Relaxed structures from a DFT study of these cases:
- a 2-atom Ti cluster on TiN(111), with a full layer of O in the places of the next N
- a single Ti adatom on TiN(111), with a full layer of O in the places of the next N
- a 3-atom Ti cluster on TiN(111), with a full layer of O in the places of the next N
- a 4-atom Ti cluster on TiN(111), with a full layer of O in the places of the next N
- a 5-atom Ti cluster on TiN(111), with a full layer of O in the places of the next N
- a 6-atom Ti cluster on TiN(111), with a full layer of O in the places of the next N

They can include metastable forms and reference structures, such as a clean host or a free molecule. Learned potentials proposed many of the starting structures, and made any amorphous part.

A slab (N36O24Ti49, net moment 0.8 μB), relaxed in r2SCAN+rVV10 with the first 48 atoms held:
109
Lattice="10.3475 0 0 -5.1737 8.9612 0 0 0 27.7" pbc="T T F"
O 1.725 0 2
O 6.898 0 2
O -0.862 1.494 2
O 4.311 1.494 2
O 1.725 2.987 2
O 6.898 2.987 2
O -0.862 4.481 2
O 4.311 4.481 2
O -3.449 5.974 2
O 1.725 5.974 2
O -0.862 7.468 2
O 4.311 7.468 2
Ti 3.449 0 2.95
Ti 8.623 0 2.95
Ti 0.862 1.494 2.95
Ti 6.036 1.494 2.95
Ti -1.725 2.987 2.95
Ti 3.449 2.987 2.95
Ti 0.862 4.481 2.95
Ti 6.036 4.481 2.95
Ti -1.725 5.974 2.95
Ti 3.449 5.974 2.95
Ti -4.312 7.468 2.95
Ti 0.862 7.468 2.95
N 0 0 4.17
N 5.174 0 4.17
N 2.587 1.494 4.17
N 7.761 1.494 4.17
N 0 2.987 4.17
N 5.174 2.987 4.17
N -2.587 4.481 4.17
N 2.587 4.481 4.17
N 0 5.974 4.17
N 5.174 5.974 4.17
N -2.587 7.468 4.17
N 2.587 7.468 4.17
Ti 1.725 0 5.389
Ti 6.898 0 5.389
Ti -0.862 1.494 5.389
Ti 4.311 1.494 5.389
Ti 1.725 2.987 5.389
Ti 6.898 2.987 5.389
Ti -0.862 4.481 5.389
Ti 4.311 4.481 5.389
Ti -3.449 5.974 5.389
Ti 1.725 5.974 5.389
Ti -0.862 7.468 5.389
Ti 4.311 7.468 5.389
N 0.862 1.492 6.609
N 6.038 1.494 6.615
N 3.446 2.988 6.616
N 8.62 2.985 6.615
N 0.865 4.479 6.615
N 6.035 4.48 6.609
N -1.725 5.976 6.615
N 3.45 5.976 6.604
N 0.862 7.467 6.609
N 6.032 7.467 6.603
N -1.725 8.958 6.615
N 3.45 8.958 6.604
Ti 2.585 1.496 7.825
Ti 7.772 1.471 7.829
Ti 0.003 2.987 7.825
Ti 5.176 2.983 7.824
Ti 2.598 4.499 7.831
Ti 7.76 4.475 7.825
Ti -0.005 5.975 7.825
Ti 5.172 5.975 7.814
Ti -2.612 7.466 7.829
Ti 2.588 7.466 7.814
Ti -0.005 8.958 7.825
Ti 5.172 8.958 7.812
N 1.74 0.014 9.044
N 6.877 0.006 9.044
N -0.858 1.514 9.044
N 4.316 4.458 9.044
N -3.433 5.959 9.044
N 1.703 5.967 9.044
N 4.311 7.467 9.04
N 4.311 1.493 9.072
N 1.72 2.979 9.071
N 6.894 2.993 9.072
N -0.863 4.48 9.072
N -0.855 7.467 9.072
Ti 8.594 0.05 10.18
Ti 3.42 5.923 10.181
Ti -4.253 7.467 10.18
Ti 0.839 1.454 10.3
Ti 6.03 1.518 10.314
Ti 3.433 2.97 10.313
Ti 8.606 3.007 10.316
Ti 0.856 4.459 10.312
Ti 6.011 4.523 10.299
Ti -1.7 5.981 10.314
Ti 0.911 7.467 10.299
Ti -1.698 8.957 10.316
O 5.185 0.001 11.239
O 2.582 1.481 11.238
O 7.764 1.488 11.244
O -0.008 2.977 11.238
O 5.166 2.995 11.239
O -2.591 4.491 11.239
O 2.589 4.484 11.244
O 0.011 5.972 11.239
O -2.593 7.468 11.244
O 5.158 6.001 11.423
O 2.618 7.468 11.423
O 5.158 8.934 11.422
Ti 4.312 7.468 12.279

A slab (N36O24Ti49, net moment 0.8 μB), relaxed in r2SCAN+rVV10 with the first 48 atoms held:
109
Lattice="10.3475 0 0 -5.1737 8.9612 0 0 0 27.7" pbc="T T F"
O 1.725 0 2
O 6.898 0 2
O -0.862 1.494 2
O 4.311 1.494 2
O 1.725 2.987 2
O 6.898 2.987 2
O -0.862 4.481 2
O 4.311 4.481 2
O -3.449 5.974 2
O 1.725 5.974 2
O -0.862 7.468 2
O 4.311 7.468 2
Ti 3.449 0 2.95
Ti 8.623 0 2.95
Ti 0.862 1.494 2.95
Ti 6.036 1.494 2.95
Ti -1.725 2.987 2.95
Ti 3.449 2.987 2.95
Ti 0.862 4.481 2.95
Ti 6.036 4.481 2.95
Ti -1.725 5.974 2.95
Ti 3.449 5.974 2.95
Ti -4.312 7.468 2.95
Ti 0.862 7.468 2.95
N 0 0 4.17
N 5.174 0 4.17
N 2.587 1.494 4.17
N 7.761 1.494 4.17
N 0 2.987 4.17
N 5.174 2.987 4.17
N -2.587 4.481 4.17
N 2.587 4.481 4.17
N 0 5.974 4.17
N 5.174 5.974 4.17
N -2.587 7.468 4.17
N 2.587 7.468 4.17
Ti 1.725 0 5.389
Ti 6.898 0 5.389
Ti -0.862 1.494 5.389
Ti 4.311 1.494 5.389
Ti 1.725 2.987 5.389
Ti 6.898 2.987 5.389
Ti -0.862 4.481 5.389
Ti 4.311 4.481 5.389
Ti -3.449 5.974 5.389
Ti 1.725 5.974 5.389
Ti -0.862 7.468 5.389
Ti 4.311 7.468 5.389
N 3.446 0.001 6.616
N 0.865 1.492 6.616
N 6.035 1.494 6.61
N -1.725 2.99 6.616
N 3.451 2.99 6.604
N 0.863 4.48 6.61
N 6.032 4.48 6.604
N -1.725 5.971 6.616
N 3.451 5.971 6.604
N 0.865 7.469 6.616
N 6.035 7.467 6.61
N 3.446 8.959 6.616
Ti 0.003 0.001 7.824
Ti 2.599 1.514 7.831
Ti 7.76 1.488 7.824
Ti -0.005 2.989 7.824
Ti 5.172 2.989 7.814
Ti 2.588 4.48 7.815
Ti 7.735 4.479 7.831
Ti -0.004 5.971 7.824
Ti 5.172 5.97 7.814
Ti 2.599 7.445 7.831
Ti -2.588 7.471 7.825
Ti 0.003 8.958 7.824
N 4.315 1.472 9.046
N 1.704 2.98 9.046
N 6.914 2.972 9.046
N 4.311 4.48 9.042
N -3.433 5.989 9.046
N 1.704 5.98 9.046
N 4.316 7.489 9.046
N 6.894 0.007 9.072
N -0.863 1.493 9.072
N -0.854 4.481 9.072
N -0.862 7.468 9.072
N -3.453 8.954 9.072
Ti 3.421 2.937 10.183
Ti 6.093 4.48 10.183
Ti 3.42 6.023 10.183
Ti 8.605 0.019 10.318
Ti 0.855 1.47 10.314
Ti 6.01 1.538 10.3
Ti -1.7 2.994 10.315
Ti 0.914 4.481 10.301
Ti -1.7 5.968 10.315
Ti 6.01 7.423 10.3
Ti 0.855 7.491 10.314
Ti -1.741 8.942 10.317
O 5.166 0.009 11.239
O 2.59 1.497 11.245
O 7.758 1.504 11.239
O 0.011 2.985 11.239
O 7.756 4.481 11.245
O 0.011 5.977 11.239
O -2.591 7.457 11.239
O 2.59 7.464 11.245
O 5.166 8.952 11.239
O 5.158 3.014 11.428
O 2.618 4.481 11.428
O 5.158 5.947 11.428
Ti 4.312 4.481 12.286

A slab (N36O24Ti49, net moment 0.5 μB), relaxed in RPBE with the first 48 atoms held:
109
Lattice="10.3475 0 0 -5.1737 8.9612 0 0 0 27.7" pbc="T T F"
O 1.725 0 2
O 6.898 0 2
O -0.862 1.494 2
O 4.311 1.494 2
O 1.725 2.987 2
O 6.898 2.987 2
O -0.862 4.481 2
O 4.311 4.481 2
O -3.449 5.974 2
O 1.725 5.974 2
O -0.862 7.468 2
O 4.311 7.468 2
Ti 3.449 0 2.95
Ti 8.623 0 2.95
Ti 0.862 1.494 2.95
Ti 6.036 1.494 2.95
Ti -1.725 2.987 2.95
Ti 3.449 2.987 2.95
Ti 0.862 4.481 2.95
Ti 6.036 4.481 2.95
Ti -1.725 5.974 2.95
Ti 3.449 5.974 2.95
Ti -4.312 7.468 2.95
Ti 0.862 7.468 2.95
N 0 0 4.17
N 5.174 0 4.17
N 2.587 1.494 4.17
N 7.761 1.494 4.17
N 0 2.987 4.17
N 5.174 2.987 4.17
N -2.587 4.481 4.17
N 2.587 4.481 4.17
N 0 5.974 4.17
N 5.174 5.974 4.17
N -2.587 7.468 4.17
N 2.587 7.468 4.17
Ti 1.725 0 5.389
Ti 6.898 0 5.389
Ti -0.862 1.494 5.389
Ti 4.311 1.494 5.389
Ti 1.725 2.987 5.389
Ti 6.898 2.987 5.389
Ti -0.862 4.481 5.389
Ti 4.311 4.481 5.389
Ti -3.449 5.974 5.389
Ti 1.725 5.974 5.389
Ti -0.862 7.468 5.389
Ti 4.311 7.468 5.389
N 0.862 1.492 6.643
N 6.039 1.494 6.648
N 3.447 2.99 6.648
N 8.621 2.985 6.648
N 0.865 4.481 6.648
N 6.035 4.482 6.643
N -1.726 5.977 6.648
N 3.451 5.977 6.638
N 0.864 7.468 6.643
N 6.033 7.468 6.637
N -1.726 8.959 6.648
N 3.451 8.958 6.637
Ti 2.589 1.501 7.879
Ti 7.771 1.476 7.884
Ti 0.005 2.993 7.879
Ti 5.179 2.981 7.879
Ti 2.597 4.499 7.884
Ti 7.763 4.473 7.879
Ti -0.008 5.976 7.879
Ti 5.172 5.976 7.871
Ti -2.607 7.468 7.884
Ti 2.589 7.468 7.871
Ti -0.008 8.96 7.879
Ti 5.172 8.959 7.871
N 1.738 0.012 9.12
N 6.881 0.006 9.12
N -0.859 1.512 9.12
N 4.311 1.494 9.146
N 1.719 2.978 9.148
N 6.893 2.996 9.148
N -0.862 4.481 9.146
N 4.315 4.463 9.12
N -3.436 5.962 9.12
N 1.707 5.969 9.12
N -0.852 7.468 9.148
N 4.311 7.468 9.095
Ti 8.606 0.03 10.283
Ti 3.432 5.944 10.284
Ti -4.277 7.468 10.283
Ti 0.842 1.458 10.395
Ti 6.034 1.513 10.409
Ti 3.434 2.976 10.408
Ti 8.608 3 10.409
Ti 0.86 4.462 10.408
Ti 6.015 4.517 10.395
Ti -1.706 5.982 10.408
Ti 0.905 7.468 10.395
Ti -1.706 8.954 10.409
O 5.18 0.003 11.366
O 2.586 1.487 11.366
O 7.765 1.486 11.368
O -0.005 2.983 11.366
O 5.168 2.991 11.366
O -2.588 4.487 11.366
O 2.591 4.489 11.368
O 0.006 5.972 11.366
O -2.596 7.468 11.368
O 5.171 5.979 11.584
O 2.593 7.468 11.585
O 5.171 8.957 11.584
Ti 4.312 7.468 12.38

A slab (N36O24Ti49), relaxed in PBEsol with the first 48 atoms held:
109
Lattice="10.3475 0 0 -5.1737 8.9612 0 0 0 27.7" pbc="T T F"
O 1.725 0 2
O 6.898 0 2
O -0.862 1.494 2
O 4.311 1.494 2
O 1.725 2.987 2
O 6.898 2.987 2
O -0.862 4.481 2
O 4.311 4.481 2
O -3.449 5.974 2
O 1.725 5.974 2
O -0.862 7.468 2
O 4.311 7.468 2
Ti 3.449 0 2.95
Ti 8.623 0 2.95
Ti 0.862 1.494 2.95
Ti 6.036 1.494 2.95
Ti -1.725 2.987 2.95
Ti 3.449 2.987 2.95
Ti 0.862 4.481 2.95
Ti 6.036 4.481 2.95
Ti -1.725 5.974 2.95
Ti 3.449 5.974 2.95
Ti -4.312 7.468 2.95
Ti 0.862 7.468 2.95
N 0 0 4.17
N 5.174 0 4.17
N 2.587 1.494 4.17
N 7.761 1.494 4.17
N 0 2.987 4.17
N 5.174 2.987 4.17
N -2.587 4.481 4.17
N 2.587 4.481 4.17
N 0 5.974 4.17
N 5.174 5.974 4.17
N -2.587 7.468 4.17
N 2.587 7.468 4.17
Ti 1.725 0 5.389
Ti 6.898 0 5.389
Ti -0.862 1.494 5.389
Ti 4.311 1.494 5.389
Ti 1.725 2.987 5.389
Ti 6.898 2.987 5.389
Ti -0.862 4.481 5.389
Ti 4.311 4.481 5.389
Ti -3.449 5.974 5.389
Ti 1.725 5.974 5.389
Ti -0.862 7.468 5.389
Ti 4.311 7.468 5.389
N 0.862 1.493 6.597
N 6.04 1.492 6.602
N 3.448 2.992 6.602
N 8.622 2.983 6.602
N 0.867 4.482 6.602
N 6.036 4.481 6.597
N -1.728 5.977 6.602
N 3.451 5.978 6.591
N 0.863 7.468 6.597
N 6.031 7.468 6.591
N -1.728 8.958 6.602
N 3.451 8.957 6.591
Ti 0 0 7.795
Ti 5.162 -0.001 7.798
Ti 2.592 1.504 7.798
Ti 7.771 1.477 7.803
Ti 0.007 2.997 7.798
Ti 5.181 2.978 7.798
Ti 2.597 4.498 7.803
Ti 7.766 4.47 7.798
Ti -0.012 5.976 7.798
Ti 5.174 5.975 7.795
Ti -2.606 7.468 7.803
Ti 2.587 7.468 7.795
N 1.738 0.015 9.013
N 6.879 0.005 9.013
N -0.856 1.513 9.013
N 4.312 1.494 9.034
N 1.72 2.979 9.037
N 6.894 2.995 9.037
N -0.862 4.481 9.034
N 4.317 4.462 9.013
N -3.436 5.96 9.013
N 1.705 5.97 9.013
N -0.853 7.468 9.037
N 4.311 7.468 8.976
Ti 8.609 0.024 10.155
Ti 3.435 5.95 10.156
Ti -4.284 7.468 10.155
Ti 0.839 1.454 10.266
Ti 6.035 1.508 10.265
Ti 3.438 2.979 10.265
Ti 8.612 2.996 10.265
Ti 0.861 4.467 10.265
Ti 6.013 4.521 10.266
Ti -1.712 5.98 10.265
Ti 0.909 7.468 10.266
Ti -1.712 8.956 10.265
O 5.178 0.002 11.193
O 2.586 1.489 11.193
O 7.766 1.484 11.196
O -0.004 2.984 11.193
O 5.17 2.991 11.193
O -2.588 4.486 11.193
O 2.593 4.49 11.196
O 0.005 5.973 11.193
O -2.598 7.468 11.196
O 0.001 0.003 11.397
O 5.175 5.972 11.397
O 2.584 7.468 11.397
Ti 4.311 7.468 12.153

A slab (N36O24Ti50, net moment 2.6 μB), relaxed in r2SCAN+rVV10 with the first 48 atoms held:
110
Lattice="10.3475 0 0 -5.1737 8.9612 0 0 0 27.7" pbc="T T F"
O 1.725 0 2
O 6.898 0 2
O -0.862 1.494 2
O 4.311 1.494 2
O 1.725 2.987 2
O 6.898 2.987 2
O -0.862 4.481 2
O 4.311 4.481 2
O -3.449 5.974 2
O 1.725 5.974 2
O -0.862 7.468 2
O 4.311 7.468 2
Ti 3.449 0 2.95
Ti 8.623 0 2.95
Ti 0.862 1.494 2.95
Ti 6.036 1.494 2.95
Ti -1.725 2.987 2.95
Ti 3.449 2.987 2.95
Ti 0.862 4.481 2.95
Ti 6.036 4.481 2.95
Ti -1.725 5.974 2.95
Ti 3.449 5.974 2.95
Ti -4.312 7.468 2.95
Ti 0.862 7.468 2.95
N 0 0 4.17
N 5.174 0 4.17
N 2.587 1.494 4.17
N 7.761 1.494 4.17
N 0 2.987 4.17
N 5.174 2.987 4.17
N -2.587 4.481 4.17
N 2.587 4.481 4.17
N 0 5.974 4.17
N 5.174 5.974 4.17
N -2.587 7.468 4.17
N 2.587 7.468 4.17
Ti 1.725 0 5.389
Ti 6.898 0 5.389
Ti -0.862 1.494 5.389
Ti 4.311 1.494 5.389
Ti 1.725 2.987 5.389
Ti 6.898 2.987 5.389
Ti -0.862 4.481 5.389
Ti 4.311 4.481 5.389
Ti -3.449 5.974 5.389
Ti 1.725 5.974 5.389
Ti -0.862 7.468 5.389
Ti 4.311 7.468 5.389
N 0.861 1.495 6.612
N 6.036 1.492 6.614
N -1.723 2.989 6.614
N 3.446 2.984 6.618
N 0.866 4.477 6.614
N 6.039 4.481 6.618
N -1.727 5.975 6.612
N 3.45 5.972 6.609
N 0.862 7.465 6.606
N 6.036 7.462 6.614
N -1.729 8.96 6.614
N 3.45 8.959 6.605
Ti 2.585 1.488 7.839
Ti 7.771 1.485 7.817
Ti 5.177 2.978 7.822
Ti -2.586 4.479 7.84
Ti 2.598 4.488 7.824
Ti -0.002 5.969 7.813
Ti 5.159 5.967 7.824
Ti 2.589 7.461 7.81
Ti -0.001 8.947 7.817
Ti -5.172 8.957 7.813
Ti 0.005 2.986 7.852
Ti -2.592 7.461 7.852
N 6.885 0.021 9.034
N 4.321 4.462 9.05
N 1.718 5.967 9.038
N 4.319 7.468 9.037
N 1.739 0.013 9.053
N 4.309 1.498 9.075
N 9.479 1.493 9.061
N 1.726 2.959 9.054
N 6.893 2.99 9.075
N -0.883 4.473 9.052
N -3.428 5.957 9.054
N -0.861 7.472 9.061
Ti 8.591 0.027 10.201
Ti 0.818 4.412 10.192
Ti 3.452 5.967 10.199
Ti -4.232 7.471 10.192
Ti 0.853 7.508 10.2
Ti 3.451 0.014 10.333
Ti 0.835 1.453 10.302
Ti 6.013 1.533 10.325
Ti 3.418 3.001 10.301
Ti 8.608 2.993 10.331
Ti 6.037 4.514 10.302
Ti -1.677 5.976 10.302
O 5.182 0.002 11.242
O 7.753 1.486 11.242
O 5.167 2.995 11.244
O 2.579 1.479 11.251
O -0.008 2.975 11.255
O -2.574 4.479 11.252
O -2.575 7.468 11.256
O 2.571 4.457 11.421
O 0.076 5.975 11.423
O 5.2 5.974 11.422
O 5.133 8.894 11.423
O 2.538 7.546 11.477
Ti 1.788 5.904 12.354
Ti 4.336 7.377 12.352

A slab (N36O24Ti50, net moment 3.1 μB), relaxed in r2SCAN+rVV10 with the first 48 atoms held:
110
Lattice="10.3475 0 0 -5.1737 8.9612 0 0 0 27.7" pbc="T T F"
O 1.725 0 2
O 6.898 0 2
O -0.862 1.494 2
O 4.311 1.494 2
O 1.725 2.987 2
O 6.898 2.987 2
O -0.862 4.481 2
O 4.311 4.481 2
O -3.449 5.974 2
O 1.725 5.974 2
O -0.862 7.468 2
O 4.311 7.468 2
Ti 3.449 0 2.95
Ti 8.623 0 2.95
Ti 0.862 1.494 2.95
Ti 6.036 1.494 2.95
Ti -1.725 2.987 2.95
Ti 3.449 2.987 2.95
Ti 0.862 4.481 2.95
Ti 6.036 4.481 2.95
Ti -1.725 5.974 2.95
Ti 3.449 5.974 2.95
Ti -4.312 7.468 2.95
Ti 0.862 7.468 2.95
N 0 0 4.17
N 5.174 0 4.17
N 2.587 1.494 4.17
N 7.761 1.494 4.17
N 0 2.987 4.17
N 5.174 2.987 4.17
N -2.587 4.481 4.17
N 2.587 4.481 4.17
N 0 5.974 4.17
N 5.174 5.974 4.17
N -2.587 7.468 4.17
N 2.587 7.468 4.17
Ti 1.725 0 5.389
Ti 6.898 0 5.389
Ti -0.862 1.494 5.389
Ti 4.311 1.494 5.389
Ti 1.725 2.987 5.389
Ti 6.898 2.987 5.389
Ti -0.862 4.481 5.389
Ti 4.311 4.481 5.389
Ti -3.449 5.974 5.389
Ti 1.725 5.974 5.389
Ti -0.862 7.468 5.389
Ti 4.311 7.468 5.389
N 8.62 0.001 6.616
N 0.862 1.494 6.61
N 6.038 1.491 6.616
N -1.723 2.99 6.604
N 3.449 2.99 6.616
N 0.859 4.48 6.604
N 6.037 4.48 6.61
N -1.723 5.971 6.604
N 3.449 5.971 6.616
N -4.309 7.469 6.616
N 0.861 7.466 6.61
N -1.728 8.96 6.616
Ti 5.176 0 7.826
Ti 2.586 1.49 7.826
Ti 7.774 1.517 7.833
Ti -0.002 2.989 7.815
Ti 5.171 2.989 7.826
Ti -2.584 4.48 7.815
Ti 2.558 4.48 7.833
Ti -0.002 5.971 7.815
Ti 5.171 5.972 7.826
Ti -2.573 7.442 7.833
Ti 2.586 7.47 7.827
Ti -5.171 8.959 7.826
N 9.49 1.471 9.046
N 1.742 2.971 9.046
N 6.876 2.98 9.046
N -0.863 4.48 9.041
N 1.742 5.99 9.046
N 6.876 5.981 9.046
N -0.857 7.49 9.046
N 1.72 0.007 9.072
N 4.311 1.494 9.073
N 4.319 4.481 9.072
N 4.312 7.467 9.073
N 1.72 8.954 9.071
Ti 8.592 2.934 10.178
Ti 0.923 4.48 10.178
Ti -1.756 6.026 10.178
Ti 3.431 0.02 10.316
Ti 0.835 1.541 10.3
Ti 6.027 1.468 10.317
Ti 3.475 2.993 10.317
Ti 6.09 4.481 10.3
Ti 3.475 5.969 10.316
Ti 0.834 7.42 10.3
Ti -4.32 7.493 10.318
Ti 3.43 8.942 10.317
O 10.34 0.009 11.243
O 2.584 1.505 11.243
O 7.761 1.494 11.244
O 5.185 2.985 11.243
O 2.586 4.481 11.244
O 5.185 5.977 11.243
O -2.587 7.467 11.244
O 2.583 7.457 11.243
O -0.008 8.952 11.243
O -0.022 3.026 11.42
O -2.543 4.481 11.421
O -0.022 5.936 11.42
Ti -0.861 4.482 12.316
Ti -0.778 4.538 15.049

A slab (N36O24Ti50, net moment 3.1 μB), relaxed in r2SCAN+rVV10 with the first 48 atoms held:
110
Lattice="10.3475 0 0 -5.1737 8.9612 0 0 0 27.7" pbc="T T F"
O 1.725 0 2
O 6.898 0 2
O -0.862 1.494 2
O 4.311 1.494 2
O 1.725 2.987 2
O 6.898 2.987 2
O -0.862 4.481 2
O 4.311 4.481 2
O -3.449 5.974 2
O 1.725 5.974 2
O -0.862 7.468 2
O 4.311 7.468 2
Ti 3.449 0 2.95
Ti 8.623 0 2.95
Ti 0.862 1.494 2.95
Ti 6.036 1.494 2.95
Ti -1.725 2.987 2.95
Ti 3.449 2.987 2.95
Ti 0.862 4.481 2.95
Ti 6.036 4.481 2.95
Ti -1.725 5.974 2.95
Ti 3.449 5.974 2.95
Ti -4.312 7.468 2.95
Ti 0.862 7.468 2.95
N 0 0 4.17
N 5.174 0 4.17
N 2.587 1.494 4.17
N 7.761 1.494 4.17
N 0 2.987 4.17
N 5.174 2.987 4.17
N -2.587 4.481 4.17
N 2.587 4.481 4.17
N 0 5.974 4.17
N 5.174 5.974 4.17
N -2.587 7.468 4.17
N 2.587 7.468 4.17
Ti 1.725 0 5.389
Ti 6.898 0 5.389
Ti -0.862 1.494 5.389
Ti 4.311 1.494 5.389
Ti 1.725 2.987 5.389
Ti 6.898 2.987 5.389
Ti -0.862 4.481 5.389
Ti 4.311 4.481 5.389
Ti -3.449 5.974 5.389
Ti 1.725 5.974 5.389
Ti -0.862 7.468 5.389
Ti 4.311 7.468 5.389
N 8.625 0.002 6.616
N 0.859 1.492 6.616
N 6.033 1.495 6.617
N -1.725 2.988 6.61
N 3.451 2.985 6.617
N 0.863 4.484 6.616
N 6.037 4.483 6.604
N -1.728 5.974 6.604
N 3.45 5.974 6.611
N -4.31 7.465 6.604
N 0.863 7.465 6.616
N -1.725 8.96 6.61
Ti 5.172 0.002 7.827
Ti 2.589 1.493 7.827
Ti 7.762 1.492 7.827
Ti -0.001 2.985 7.827
Ti 5.187 3.01 7.834
Ti -2.588 4.482 7.817
Ti 2.585 4.482 7.827
Ti -0.027 5.974 7.834
Ti 5.176 5.974 7.816
Ti -2.588 7.465 7.815
Ti 2.585 7.466 7.827
Ti -5.161 8.938 7.833
N 1.73 0.023 9.046
N 6.903 2.964 9.046
N -0.845 4.465 9.046
N 4.289 4.473 9.046
N -3.449 5.974 9.041
N -0.845 7.484 9.046
N 4.289 7.475 9.046
N 6.898 0 9.073
N -0.866 1.5 9.072
N 4.307 1.487 9.072
N 1.724 2.987 9.073
N 1.732 5.974 9.072
Ti 6.005 4.428 10.179
Ti -1.664 5.975 10.178
Ti -4.341 7.521 10.178
Ti 8.616 0.025 10.317
Ti 0.845 1.514 10.318
Ti 6.02 1.476 10.316
Ti -1.752 3.034 10.301
Ti 3.442 2.964 10.317
Ti 0.887 4.487 10.317
Ti 3.503 5.974 10.301
Ti 0.888 7.463 10.318
Ti -1.75 8.916 10.301
O 0 0 11.245
O 2.579 1.484 11.243
O 7.753 1.502 11.243
O -0.003 2.998 11.243
O 5.173 2.987 11.246
O 2.598 4.478 11.244
O 0 5.974 11.246
O 2.598 7.47 11.243
O -0.004 8.95 11.243
O -2.609 4.519 11.421
O 5.218 5.975 11.421
O -2.61 7.429 11.421
Ti -3.449 5.974 12.316
Ti 6.867 5.98 15.052

A slab (N36O24Ti50, net moment 1.7 μB), relaxed in RPBE with the first 48 atoms held:
110
Lattice="10.3475 0 0 -5.1737 8.9612 0 0 0 27.7" pbc="T T F"
O 1.725 0 2
O 6.898 0 2
O -0.862 1.494 2
O 4.311 1.494 2
O 1.725 2.987 2
O 6.898 2.987 2
O -0.862 4.481 2
O 4.311 4.481 2
O -3.449 5.974 2
O 1.725 5.974 2
O -0.862 7.468 2
O 4.311 7.468 2
Ti 3.449 0 2.95
Ti 8.623 0 2.95
Ti 0.862 1.494 2.95
Ti 6.036 1.494 2.95
Ti -1.725 2.987 2.95
Ti 3.449 2.987 2.95
Ti 0.862 4.481 2.95
Ti 6.036 4.481 2.95
Ti -1.725 5.974 2.95
Ti 3.449 5.974 2.95
Ti -4.312 7.468 2.95
Ti 0.862 7.468 2.95
N 0 0 4.17
N 5.174 0 4.17
N 2.587 1.494 4.17
N 7.761 1.494 4.17
N 0 2.987 4.17
N 5.174 2.987 4.17
N -2.587 4.481 4.17
N 2.587 4.481 4.17
N 0 5.974 4.17
N 5.174 5.974 4.17
N -2.587 7.468 4.17
N 2.587 7.468 4.17
Ti 1.725 0 5.389
Ti 6.898 0 5.389
Ti -0.862 1.494 5.389
Ti 4.311 1.494 5.389
Ti 1.725 2.987 5.389
Ti 6.898 2.987 5.389
Ti -0.862 4.481 5.389
Ti 4.311 4.481 5.389
Ti -3.449 5.974 5.389
Ti 1.725 5.974 5.389
Ti -0.862 7.468 5.389
Ti 4.311 7.468 5.389
N 8.623 0 6.641
N 0.863 1.496 6.646
N -1.722 2.989 6.649
N 0.867 4.479 6.647
N -1.727 5.975 6.646
N 3.449 5.975 6.641
N 0.863 7.468 6.641
N 6.035 7.463 6.647
N -1.727 8.96 6.649
N 6.038 1.49 6.652
N 3.448 2.987 6.651
N 6.037 4.482 6.651
Ti 0.002 0.003 7.867
Ti 2.592 1.494 7.894
Ti 7.772 1.494 7.872
Ti 0.008 2.994 7.9
Ti 5.181 2.975 7.881
Ti 2.598 4.492 7.877
Ti 7.757 4.477 7.894
Ti -0.003 5.974 7.867
Ti 5.159 5.97 7.877
Ti -2.596 7.465 7.9
Ti 2.589 7.465 7.869
Ti -0.005 8.952 7.872
N 1.742 0.016 9.124
N 6.892 0.011 9.123
N 9.478 1.49 9.139
N 1.726 2.964 9.127
N -0.885 4.474 9.124
N 4.316 4.474 9.127
N -3.429 5.962 9.127
N 1.719 5.969 9.095
N -0.855 7.473 9.139
N 4.319 7.47 9.095
N 4.312 1.501 9.155
N 6.892 2.991 9.155
Ti 8.614 0.004 10.318
Ti 0.822 4.429 10.276
Ti 3.442 5.987 10.292
Ti -4.246 7.477 10.276
Ti 0.863 7.478 10.318
Ti 3.456 0.013 10.428
Ti 0.839 1.465 10.397
Ti 6.021 1.52 10.419
Ti 3.427 3.003 10.397
Ti 8.608 2.988 10.428
Ti 6.034 4.508 10.397
Ti -1.688 5.98 10.397
O 2.587 1.486 11.376
O 7.762 1.481 11.372
O -0.004 2.986 11.377
O 5.171 2.993 11.373
O -2.58 4.476 11.376
O -2.584 7.471 11.377
O 0.01 8.954 11.372
O 2.575 4.466 11.581
O -0.002 5.958 11.596
O 5.192 5.979 11.581
O -5.158 8.955 11.596
O 2.557 7.52 11.724
Ti 1.7 5.894 12.447
Ti 4.394 7.45 12.447
